Relaxed structures: Im-3m Na(110) on I4/mcm Pt3Ge(101)

13 cells of Na(110) on 6 of Pt3Ge(101), with [1-1-5] along [010]; the film is strained by +2.9% and −2.9% in the plane and +0.2% along its normal. The learned potential PET-MAD placed the film on the substrate, for up to three pairs of terminations. DFT then relaxed up to 6 Å on each side of the interface, with the rest of the substrate held and the rest of the film rigid, and the same atoms of each slab alone.

The interface (Ge36Na52Pt108), relaxed in r2SCAN+rVV10:
196
Lattice="-11.0376 0 0 -2.7594 -14.5533 0 0 0 38.4" pbc="T T F"
Ge -8.158 -11.037 7.666
Ge -2.639 -11.037 7.666
Ge -10.918 -6.186 7.666
Ge -5.399 -6.186 7.666
Ge -8.158 -1.335 7.666
Ge -2.639 -1.335 7.666
Pt -12.087 -13.786 7.795
Pt -6.568 -13.786 7.795
Pt -9.328 -8.935 7.795
Pt -3.809 -8.935 7.795
Pt -6.568 -4.084 7.795
Pt -1.049 -4.084 7.795
Pt -9.43 -13.116 8.041
Pt -3.911 -13.116 8.041
Pt -11.226 -10.959 7.972
Pt -5.707 -10.959 7.972
Pt -12.19 -8.265 8.041
Pt -6.671 -8.265 8.041
Pt -8.466 -6.108 7.972
Pt -2.947 -6.108 7.972
Pt -9.43 -3.414 8.041
Pt -3.911 -3.414 8.041
Pt -11.226 -1.257 7.972
Pt -5.707 -1.257 7.972
Pt -12.875 -12.114 9.89
Pt -7.356 -12.114 9.89
Pt -10.116 -7.263 9.89
Pt -4.597 -7.263 9.89
Pt -7.356 -2.411 9.89
Pt -1.837 -2.411 9.89
Ge -8.458 -14.312 10.007
Ge -2.939 -14.312 10.007
Ge -11.217 -9.46 10.007
Ge -5.698 -9.46 10.007
Ge -8.458 -4.609 10.007
Ge -2.939 -4.609 10.007
Pt -10.981 -14.228 10.261
Pt -5.462 -14.228 10.261
Pt -8.221 -9.377 10.261
Pt -2.703 -9.377 10.261
Pt -10.981 -4.526 10.261
Pt -5.462 -4.526 10.261
Pt -9.997 -11.588 10.441
Pt -4.478 -11.588 10.441
Pt -7.238 -6.737 10.441
Pt -1.719 -6.737 10.441
Pt -9.997 -1.886 10.441
Pt -4.478 -1.886 10.441
Pt -12.075 -10.539 12.154
Pt -6.556 -10.539 12.154
Pt -9.316 -5.688 12.154
Pt -3.797 -5.688 12.154
Pt -6.557 -0.837 12.154
Pt -1.038 -0.837 12.154
Ge -11.038 -12.77 12.42
Pt -8.278 -12.77 12.42
Ge -5.519 -12.77 12.42
Pt -2.759 -12.77 12.42
Pt -11.038 -7.919 12.42
Ge -8.278 -7.919 12.42
Pt -5.519 -7.919 12.42
Ge -2.759 -7.919 12.42
Ge -11.038 -3.068 12.42
Pt -8.278 -3.068 12.42
Ge -5.519 -3.068 12.42
Pt -2.759 -3.068 12.42
Pt -9.337 -10.162 12.684
Pt -3.818 -10.162 12.684
Pt -6.577 -5.311 12.684
Pt -1.058 -5.311 12.684
Pt -9.337 -0.46 12.684
Pt -3.818 -0.46 12.684
Pt -9.979 -13.809 14.425
Pt -4.46 -13.809 14.425
Pt -7.22 -8.958 14.425
Pt -1.701 -8.958 14.425
Pt -9.979 -4.107 14.425
Pt -4.46 -4.107 14.425
Pt -11.026 -11.228 14.628
Pt -5.475 -11.204 14.649
Pt -8.275 -6.375 14.622
Pt -2.724 -6.346 14.65
Pt -11.001 -1.514 14.626
Pt -5.502 -1.52 14.632
Ge -8.263 -11.208 14.656
Ge -2.719 -11.23 14.663
Ge -10.994 -6.38 14.658
Ge -5.515 -6.335 14.671
Ge -8.266 -1.527 14.669
Ge -2.768 -1.496 14.689
Pt -4.474 -8.566 14.931
Pt -1.732 -3.732 14.933
Pt -12.767 -13.486 14.973
Pt -7.256 -13.446 14.953
Pt -10.014 -8.64 14.988
Pt -7.272 -3.778 14.991
Pt -9.29 -12.261 16.675
Pt -3.728 -12.35 16.676
Pt -12.039 -7.425 16.684
Pt -6.549 -7.389 16.668
Pt -9.3 -2.564 16.727
Pt -3.802 -2.612 16.704
Pt -11.094 -14.484 16.941
Pt -5.579 -14.52 16.881
Pt -8.302 -9.639 16.939
Pt -2.783 -9.645 16.865
Pt -11.084 -4.786 16.88
Ge -5.396 -9.601 16.991
Pt -5.592 -4.793 16.96
Ge -8.111 -14.434 17.139
Pt -6.449 -11.808 17.13
Pt -11.982 -11.737 17.132
Pt -9.215 -6.869 17.126
Pt -3.721 -6.903 17.138
Ge -2.575 -4.755 17.104
Pt -6.498 -2.054 17.118
Pt -0.973 -2.04 17.089
Ge -10.872 -9.566 17.215
Ge -13.585 -14.454 17.297
Ge -8.107 -4.685 17.303
Pt -4.3 -10.809 18.944
Ge -10.968 -12.988 19.148
Pt -5.267 -8.113 19.117
Pt -1.524 -5.955 19.113
Ge -11.065 -3.141 19.133
Pt -7.995 -12.86 19.195
Pt -9.843 -10.791 19.215
Ge -8.228 -8.154 19.173
Pt -10.693 -8.026 19.243
Ge -5.428 -3.182 19.165
Pt -2.486 -3.235 19.198
Pt -4.252 -1.035 19.174
Ge -5.524 -12.916 19.312
Pt -13.442 -12.849 19.3
Ge -2.829 -8.033 19.254
Pt -7.08 -5.987 19.282
Pt -7.023 -10.226 19.391
Pt -12.648 -10.115 19.405
Pt -9.854 -5.238 19.368
Pt -7.926 -3.163 19.369
Pt -9.76 -1.071 19.368
Pt -6.973 -0.491 19.386
Pt -1.537 -0.452 19.352
Pt -4.364 -5.354 19.466
Na -4.068 -10.674 21.647
Na -7.83 -14.034 21.692
Na -11.644 -11.692 21.678
Na -12.12 -8.335 21.733
Na -5.509 -7.385 21.742
Na -9.132 -6.735 21.677
Na -2.425 -5.102 21.667
Na -6.446 -4.332 21.673
Na -2.943 -1.857 21.651
Na -2.921 -14.364 21.766
Na -8.464 -10.416 21.762
Na -10.087 -3.504 21.787
Na -8.004 -1.123 21.854
Na -5.306 -13.856 24.727
Na -9.378 -12.774 24.816
Na -6.33 -10.506 24.779
Na -3.32 -8.258 24.797
Na -11.367 -6.003 24.783
Na -4.394 -4.931 24.814
Na -1.387 -2.655 24.841
Na -5.46 -1.602 24.791
Na -2.318 -11.631 24.877
Na -10.356 -9.381 24.852
Na -7.393 -7.157 24.9
Na -8.389 -3.79 24.915
Na -9.534 -0.445 24.974
Na -3.245 -14.431 27.867
Na -7.278 -13.311 27.867
Na -11.311 -12.192 27.867
Na -4.307 -11.072 27.867
Na -8.339 -9.953 27.867
Na -12.373 -8.833 27.867
Na -5.368 -7.714 27.867
Na -9.401 -6.594 27.867
Na -2.396 -5.475 27.867
Na -6.429 -4.355 27.867
Na -10.462 -3.236 27.867
Na -3.458 -2.116 27.867
Na -7.49 -0.997 27.867
Na -5.262 -13.867 30.83
Na -9.294 -12.747 30.83
Na -2.29 -11.628 30.83
Na -6.323 -10.508 30.83
Na -10.356 -9.389 30.83
Na -3.351 -8.27 30.83
Na -7.384 -7.15 30.83
Na -11.417 -6.03 30.83
Na -4.412 -4.911 30.83
Na -8.446 -3.791 30.83
Na -1.441 -2.672 30.83
Na -5.474 -1.553 30.83
Na -9.507 -0.433 30.83

The strained slab of Im-3m Na(110) alone (Na52), relaxed in r2SCAN+rVV10:
52
Lattice="-11.0376 0 0 -2.7594 -14.5533 0 0 0 22.4" pbc="T T F"
Na -3.259 -14.436 6.826
Na -7.297 -13.3 6.822
Na -11.336 -12.188 6.804
Na -4.319 -11.069 6.804
Na -8.371 -9.947 6.812
Na -12.383 -8.84 6.815
Na -5.385 -7.726 6.784
Na -9.417 -6.585 6.8
Na -2.408 -5.487 6.825
Na -10.477 -3.226 6.805
Na -3.469 -2.119 6.801
Na -7.488 -1.002 6.817
Na -6.426 -4.356 6.858
Na -5.279 -13.862 9.725
Na -9.327 -12.742 9.707
Na -2.33 -11.614 9.724
Na -6.34 -10.508 9.707
Na -10.377 -9.384 9.717
Na -3.381 -8.256 9.704
Na -7.395 -7.146 9.704
Na -11.425 -6.025 9.718
Na -4.424 -4.895 9.728
Na -8.465 -3.768 9.727
Na -1.441 -2.661 9.72
Na -5.468 -1.533 9.711
Na -9.52 -0.412 9.717
Na -3.253 -14.437 12.653
Na -7.286 -13.318 12.653
Na -11.319 -12.198 12.653
Na -4.315 -11.079 12.653
Na -8.348 -9.959 12.653
Na -12.381 -8.839 12.653
Na -5.376 -7.72 12.653
Na -9.409 -6.601 12.653
Na -2.404 -5.481 12.653
Na -6.437 -4.362 12.653
Na -10.47 -3.242 12.653
Na -3.466 -2.123 12.653
Na -7.499 -1.003 12.653
Na -5.27 -13.873 15.616
Na -9.303 -12.754 15.616
Na -2.298 -11.634 15.616
Na -6.331 -10.515 15.616
Na -10.364 -9.395 15.616
Na -3.359 -8.276 15.616
Na -7.392 -7.156 15.616
Na -11.425 -6.037 15.616
Na -4.421 -4.917 15.616
Na -8.454 -3.798 15.616
Na -1.449 -2.678 15.616
Na -5.482 -1.559 15.616
Na -9.515 -0.439 15.616
